Relaxed structures: Fm-3m Th(110) on Pm-3m FeRh(110)

2 cells of Th(110) on 3 of FeRh(110), with [001] along [1-11]; the film is strained by +2.9% and +2.9% in the plane and +1.7% along its normal. The learned potential PET-MAD placed the film on the substrate, for up to three pairs of terminations. DFT then relaxed up to 6 Å on each side of the interface, with the rest of the substrate held and the rest of the film rigid, and the same atoms of each slab alone.

The interface (Fe18Rh18Th14), relaxed in r2SCAN+rVV10:
50
Lattice="2.9844 4.2205 0 -5.9687 4.2205 0 0 0 35.84" pbc="T T F"
Fe -2.984 2.11 6.706
Fe 0 2.11 6.706
Rh -4.477 4.221 6.706
Rh -1.492 4.221 6.706
Rh 1.492 4.221 6.706
Fe -2.984 6.331 6.706
Fe 0 0 8.816
Rh -1.492 2.11 8.816
Rh 1.492 2.11 8.816
Fe -2.984 4.221 8.816
Fe 0 4.221 8.816
Rh -1.492 6.331 8.816
Fe -2.984 2.11 10.926
Fe 0 2.11 10.926
Rh -4.477 4.221 10.926
Rh -1.492 4.221 10.926
Rh 1.492 4.221 10.926
Fe -2.984 6.331 10.926
Rh -1.508 2.106 13.033
Rh 1.5 2.124 13.017
Fe -2.952 4.227 13.043
Fe 2.954 4.216 12.991
Rh -1.471 6.332 13.024
Fe -0.014 4.224 13.077
Rh -4.522 4.261 14.98
Fe -0.055 2.096 15.092
Rh 1.515 4.185 15.137
Rh -1.471 4.198 15.217
Fe -2.836 6.328 15.171
Fe -0.022 6.313 15.294
Fe -3.314 3.868 16.999
Rh -4.447 6.202 17.012
Rh -1.332 2.055 17.308
Fe 0.217 4.209 17.353
Fe -2.963 8.239 17.431
Rh -1.59 5.976 17.715
Th -2.072 3.964 19.362
Th 0.905 1.927 19.45
Th 0.88 5.068 20.835
Th -2.055 7.18 20.87
Th 0.829 1.946 22.796
Th -2.119 4.061 22.798
Th 0.842 5.111 24.535
Th -2.143 7.221 24.535
Th 0.834 1.954 26.211
Th -2.15 4.064 26.211
Th 0.819 5.126 28.025
Th -2.165 7.236 28.025
Th 0.815 1.965 29.534
Th -2.17 4.075 29.534

The strained slab of Fm-3m Th(110) alone (Th14), relaxed in r2SCAN+rVV10:
14
Lattice="2.9844 4.2205 0 -5.9687 4.2205 0 0 0 23.04" pbc="T T F"
Th -0.423 2.888 6.245
Th -3.409 4.999 6.245
Th 2.546 3.954 7.842
Th -0.438 6.065 7.841
Th -0.447 2.905 9.665
Th -3.431 5.015 9.665
Th 2.535 3.963 11.416
Th -0.449 6.073 11.416
Th -0.457 2.916 13.092
Th -3.442 5.026 13.092
Th 2.513 3.978 14.906
Th -0.472 6.088 14.906
Th -0.476 2.928 16.415
Th -3.461 5.038 16.415
